Relaxed point defects in NaBiSeTe (R3m)

Each is one defect in a periodic cell, named by the atoms that it adds and removes. Nearby atoms may have rearranged, and its site needn't be the most stable one. Unless it was free, the lattice is the bulk crystal's, which may come from another functional.

One Bi vacancy (Bi15Na16Se16Te16, net moment 1 μB), relaxed in r2SCAN+rVV10:
63
Lattice="8.6292 -4.9821 -7.2573 0 9.9642 -7.2573 17.2585 9.9642 -7.2573" pbc="T T T"
Te 21.573 12.482 -19.749
Bi 21.434 10.098 -17.761
Bi 19.486 13.731 -17.775
Se 13.002 7.498 -16.253
Se 23.634 11.175 -16.31
Se 21.552 7.494 -16.242
Se 15.045 11.252 -16.233
Se 17.283 14.936 -16.232
Se 19.629 11.431 -16.04
Na 15.214 8.718 -14.644
Na 23.74 8.725 -14.609
Na 19.388 8.783 -14.619
Na 17.221 12.443 -14.572
Na 19.444 16.206 -14.586
Te 13.003 9.969 -12.561
Te 17.411 2.337 -12.46
Te 8.639 2.508 -12.52
Te 12.977 2.497 -12.496
Te 6.499 6.236 -12.522
Te 10.812 6.239 -12.543
Te 15.189 6.189 -12.54
Te 19.432 6.233 -12.511
Te 8.649 9.998 -12.544
Te 17.285 9.98 -12.475
Te 15.019 13.728 -12.495
Te 9.273 14.755 -11.276
Bi 13.065 7.453 -10.766
Bi 8.625 -0.023 -10.694
Bi 10.809 3.736 -10.677
Bi 6.489 3.759 -10.691
Bi 4.307 7.533 -10.659
Bi 8.614 7.475 -10.721
Bi 17.284 7.462 -10.667
Bi 6.524 11.264 -10.667
Bi 15.092 11.253 -10.694
Bi 13.021 0.04 -10.592
Bi 15.142 3.591 -10.554
Bi 10.796 11.127 -10.55
Se 10.848 8.814 -9.061
Se 8.735 12.424 -9.098
Se 8.64 -2.461 -9.018
Se 10.726 1.31 -8.978
Se 4.365 5.049 -9.003
Se 8.659 5.019 -9.006
Se 12.967 4.99 -9.019
Se 2.203 8.717 -9.006
Se 6.519 8.725 -9.022
Se 15.108 8.707 -9.027
Na 10.81 -1.224 -7.369
Na 12.983 2.471 -7.384
Na 10.845 6.239 -7.38
Na 4.357 9.975 -7.353
Na 8.684 10.003 -7.404
Na 17.281 9.973 -7.386
Na 8.558 2.525 -7.346
Na 4.444 2.615 -7.255
Na 15.113 6.241 -7.343
Na 6.515 6.274 -7.337
Na 12.984 9.985 -7.345
Te 4.334 0.036 -5.258
Te 2.158 3.762 -5.233
Te 6.469 3.779 -5.231
Bi 2.196 1.287 -3.413
